Relaxed structures from a DFT study of Nd in place of Hf at the 180° domain wall on (010) in polar orthorhombic (Pca21) Hf0.5Zr0.5O2

They can include metastable forms and reference structures, such as a clean host or a free molecule. Learned potentials proposed many of the starting structures, and made any amorphous part.

The defect with the wall at one place (Hf27NdO112Zr28, charge -1), relaxed in r2SCAN+rVV10:
168
Lattice="5.0629 5.2509 0 -5.0629 5.2509 0 0.001 0.0001 35.2089" pbc="T T T"
O -1.216 1.372 0.227
O -3.763 6.501 0.23
O 1.3 6.501 0.23
O -1.216 6.623 0.227
Hf 0.079 2.801 1.152
Zr -2.454 5.072 1.157
Zr 2.609 5.072 1.157
Hf 0.079 8.052 1.152
O -3.104 3.267 2.101
O 1.959 3.267 2.101
O -0.563 4.557 2.129
O -0.563 9.808 2.129
O -0.552 1.93 2.873
O -3.096 5.896 2.897
O 1.967 5.896 2.897
O -0.552 7.181 2.873
Zr -2.434 7.703 3.846
Zr 2.629 7.703 3.846
Hf 0.097 0.17 3.852
Hf 0.097 5.42 3.852
O -1.159 3.854 4.802
O -3.706 4.014 4.799
O 1.357 4.014 4.8
O -1.159 9.105 4.801
O -1.165 1.227 5.212
O -1.166 6.478 5.212
O -3.712 6.642 5.214
O 1.351 6.641 5.214
Hf 0.091 2.792 6.18
Zr -2.44 5.081 6.187
Zr 2.623 5.081 6.188
Hf 0.091 8.043 6.18
O -3.129 3.286 7.137
O 1.934 3.287 7.139
O -0.588 4.539 7.166
O -0.585 9.791 7.163
O -0.594 1.91 7.865
O -3.139 5.916 7.89
O 1.925 5.916 7.89
O -0.595 7.16 7.863
Hf 0.082 0.165 8.879
Hf 0.083 5.417 8.88
Zr -2.449 7.706 8.874
Zr 2.614 7.709 8.874
O -1.167 3.848 9.827
O -3.712 4.021 9.818
O 1.349 4.022 9.821
O -1.168 9.098 9.818
O -1.181 1.227 10.222
O 1.336 1.392 10.23
O -1.181 6.472 10.223
O 1.336 6.645 10.225
Hf 0.081 2.792 11.21
Zr -2.453 5.08 11.223
Zr 2.617 5.081 11.219
Hf 0.081 8.045 11.21
O -3.137 3.28 12.153
O 1.927 3.283 12.151
O -0.6 4.535 12.193
O -0.579 9.806 12.161
O -0.605 1.908 12.886
O -3.155 5.902 12.924
O 1.9 5.918 12.909
O -0.622 7.149 12.871
Hf 0.052 0.155 13.921
Hf 0.062 5.43 13.905
Zr -2.486 7.699 13.902
Zr 2.6 7.708 13.906
O -1.209 9.102 14.743
O 1.317 4.008 14.829
O -1.196 3.868 14.855
O -3.738 3.999 14.853
O 3.851 6.494 15.233
O 1.314 1.372 15.287
O -1.194 6.509 15.257
O 1.322 6.646 15.252
Hf 0.068 2.812 16.243
Zr 2.564 5.069 16.234
Hf 0.056 8.053 16.222
Zr -2.436 5.079 16.252
O 4.367 4.528 17.013
O 1.897 3.291 17.224
O -0.533 4.625 17.173
O -3.221 3.378 17.276
O -0.693 2.049 17.894
O 1.967 5.92 17.992
O -2.887 5.966 17.976
O -0.494 7.259 18.014
Nd -4.964 5.345 18.908
Hf 0.094 5.426 18.955
Zr -2.417 7.716 18.981
Zr 2.611 7.71 18.987
O -1.13 3.888 19.913
O 1.359 4.023 19.938
O -3.62 3.912 20.067
O -1.208 9.012 20.082
O -1.125 6.457 20.355
O 1.348 6.59 20.365
O -3.627 6.688 20.422
O -1.212 1.337 20.459
Hf 0.107 2.797 21.302
Zr -2.4 5.079 21.328
Zr 2.638 5.077 21.33
Hf 0.13 8.009 21.345
O 1.955 3.302 22.328
O -0.543 4.553 22.315
O -0.522 9.812 22.32
O -3.082 3.271 22.355
O -0.512 1.946 23.093
O -3.068 5.886 23.106
O 1.977 5.893 23.101
O -0.553 7.173 23.077
Hf 0.113 0.175 24.017
Hf 0.106 5.42 24.026
Zr -2.439 7.697 24.013
Zr 2.649 7.692 24.03
O -3.728 3.879 24.991
O 1.33 3.882 24.988
O -1.18 3.992 24.983
O -1.184 9.238 24.974
O -1.147 1.236 25.441
O -1.151 6.494 25.433
O -3.697 6.627 25.433
O 1.361 6.62 25.429
Hf 0.064 2.798 26.335
Zr -2.468 5.073 26.335
Zr 2.599 5.068 26.335
Hf 0.062 8.05 26.328
O -1.819 3.266 27.303
O -4.362 4.552 27.336
O 0.703 4.55 27.337
O -1.819 8.517 27.303
O 0.678 1.932 28.081
O -1.842 5.89 28.105
O 3.22 5.89 28.105
O 0.677 7.183 28.078
Hf 0.029 0.168 29.033
Hf 0.029 5.42 29.032
Zr -2.502 7.699 29.024
Zr 2.56 7.698 29.023
O 1.292 3.858 30.001
O -1.225 4.005 29.997
O 3.838 4.005 29.997
O 1.292 9.109 30.001
O -1.234 1.382 30.424
O -3.78 6.482 30.422
O 1.282 6.482 30.421
O -1.234 6.633 30.424
Hf 0.027 2.794 31.354
Zr -2.504 5.075 31.36
Zr 2.559 5.075 31.36
Hf 0.027 8.045 31.355
O -1.846 3.27 32.317
O -4.391 4.555 32.341
O 0.672 4.555 32.341
O -1.846 8.521 32.317
O 0.677 1.934 33.089
O -1.845 5.889 33.117
O 3.218 5.889 33.117
O 0.678 7.185 33.089
Zr -2.492 7.696 34.049
Zr 2.571 7.697 34.049
Hf 0.038 0.176 34.055
Hf 0.038 5.427 34.055
O -1.184 3.877 34.986
O -3.731 3.997 34.988
O 1.332 3.996 34.988
O -1.184 9.128 34.986
